Relaxed point defects in YAu2Si2 (I4/mmm)

Each is one defect in a periodic cell, named by the atoms that it adds and removes. Nearby atoms may have rearranged, and its site needn't be the most stable one. Unless it was free, the lattice is the bulk crystal's, which may come from another functional.

One Y vacancy (Au20Si20Y9), relaxed in PBEsol:
49
Lattice="-8.4252 4.2126 0 -6.3189 -6.3189 -5.0716 -10.5315 -6.3189 5.0716" pbc="T T T"
Si -12.666 -4.182 -3.936
Si -8.406 -4.24 -3.929
Au -16.853 -6.313 -2.562
Au -12.635 -6.303 -2.557
Au -10.536 -4.213 -2.558
Au -8.427 -2.11 -2.559
Au -10.524 -8.433 -2.538
Au -8.42 -6.316 -2.515
Au -14.747 -4.204 -2.523
Au -6.324 -4.214 -2.524
Au -12.631 -2.111 -2.528
Au -10.542 0.012 -2.528
Si -14.769 -10.564 -1.137
Si -18.953 -6.329 -1.145
Si -14.747 -6.317 -1.143
Si -10.534 -6.319 -1.146
Si -14.735 -2.103 -1.142
Si -10.523 -2.103 -1.143
Si -6.313 -2.109 -1.142
Si -10.505 2.132 -1.143
Y -21.088 -8.412 -0.001
Y -16.845 -8.438 0.003
Y -12.627 -8.413 0.004
Y -16.848 -4.211 0.001
Y -12.638 -4.213 0
Y -8.427 -4.214 -0.001
Y -12.649 -0.012 -0.004
Y -8.431 0.013 -0.003
Y -4.188 -0.013 0.001
Si -14.771 -10.557 1.143
Si -18.963 -6.316 1.142
Si -14.752 -6.322 1.143
Si -10.541 -6.322 1.142
Si -14.741 -2.107 1.146
Si -10.529 -2.109 1.143
Si -6.322 -2.097 1.145
Si -10.507 2.139 1.137
Au -14.734 -8.437 2.528
Au -12.645 -6.314 2.528
Au -18.952 -4.211 2.524
Au -10.528 -4.221 2.523
Au -16.856 -2.11 2.515
Au -14.751 0.008 2.538
Au -16.849 -6.316 2.559
Au -14.74 -4.213 2.558
Au -12.641 -2.122 2.557
Au -8.423 -2.112 2.562
Si -16.869 -4.185 3.929
Si -12.61 -4.243 3.936

One Au vacancy (Au19Si20Y10), relaxed in PBEsol:
49
Lattice="-8.4252 4.2126 0 -6.3189 -6.3189 -5.0716 -10.5315 -6.3189 5.0716" pbc="T T T"
Y -14.741 -2.102 -5.062
Si -12.64 -4.201 -3.906
Si -8.273 -4.217 -3.905
Au -16.854 -6.33 -2.561
Au -10.522 -4.175 -2.575
Au -10.537 -0.029 -2.57
Au -10.495 -8.376 -2.531
Au -12.634 -6.317 -2.522
Au -8.352 -6.246 -2.547
Au -14.742 -4.162 -2.47
Au -8.335 -2.194 -2.537
Au -12.711 -2.03 -2.544
Si -10.506 -6.285 -1.151
Si -6.306 -2.292 -1.17
Si -10.523 -2.101 -1.168
Si -14.743 -1.909 -1.177
Si -10.541 2.078 -1.151
Si -14.711 -10.531 -1.131
Si -18.957 -6.301 -1.142
Si -14.748 -6.297 -1.14
Y -21.058 -8.43 0
Y -16.856 -8.435 0.008
Y -12.642 -8.434 0.002
Y -16.848 -4.203 0.006
Y -12.646 -4.196 -0.003
Y -8.413 -4.207 -0.007
Y -12.639 -0.006 -0.013
Y -8.412 -0.016 0.004
Y -4.214 -0.003 0.005
Si -10.547 -6.323 1.145
Si -14.747 -2.126 1.124
Si -10.53 -2.117 1.129
Si -6.306 -2.09 1.132
Si -10.508 2.116 1.149
Si -14.903 -10.534 1.167
Si -18.96 -6.337 1.159
Si -14.773 -6.343 1.157
Au -14.808 -8.509 2.525
Au -18.944 -4.212 2.539
Au -14.752 -4.226 2.512
Au -10.527 -4.22 2.523
Au -14.722 0.001 2.5
Au -16.864 -6.369 2.602
Au -12.674 -6.357 2.552
Au -16.848 -2.104 2.554
Au -12.641 -2.112 2.555
Au -8.419 -2.104 2.553
Si -16.838 -4.233 3.939
Si -12.65 -4.226 3.935

One Si vacancy (Au20Si19Y10), relaxed in PBEsol:
49
Lattice="-8.4252 4.2126 0 -6.3189 -6.3189 -5.0716 -10.5315 -6.3189 5.0716" pbc="T T T"
Y -14.745 -2.099 -5.034
Si -12.674 -4.194 -3.901
Si -8.389 -4.234 -3.895
Au -10.531 -4.211 -2.576
Au -10.542 -8.434 -2.536
Au -16.852 -6.326 -2.537
Au -12.609 -6.327 -2.547
Au -12.719 -2.112 -2.484
Au -8.447 -2.097 -2.542
Au -10.529 0.009 -2.545
Au -8.324 -6.314 -2.449
Au -6.309 -4.335 -2.434
Au -14.745 -4.1 -2.448
Si -18.977 -6.338 -1.162
Si -6.325 -2.187 -1.155
Si -14.726 -10.54 -1.131
Si -10.463 -6.313 -1.145
Si -14.729 -6.241 -1.148
Si -10.59 -2.106 -1.146
Si -10.526 2.113 -1.114
Y -21.059 -8.427 -0.024
Y -16.854 -8.419 0.003
Y -12.636 -8.41 -0.009
Y -16.868 -4.228 0.004
Y -12.605 -4.225 -0.005
Y -8.465 -4.196 0.001
Y -12.617 0.007 0
Y -8.425 -0.015 0.014
Y -4.219 -0.004 -0.003
Si -14.743 -2.114 0.742
Si -18.951 -6.306 1.132
Si -6.331 -2.122 1.143
Si -14.769 -10.557 1.175
Si -14.759 -6.295 1.152
Si -10.531 -6.314 1.155
Si -10.538 -2.12 1.154
Si -10.511 2.136 1.189
Au -14.739 -8.421 2.505
Au -12.651 -6.312 2.549
Au -14.745 -4.147 2.478
Au -16.8 -2.105 2.506
Au -12.69 -2.115 2.491
Au -14.753 -0.063 2.457
Au -16.856 -6.339 2.589
Au -18.942 -4.206 2.563
Au -10.533 -4.216 2.579
Au -8.424 -2.089 2.579
Si -16.828 -4.205 3.938
Si -12.655 -4.203 3.944
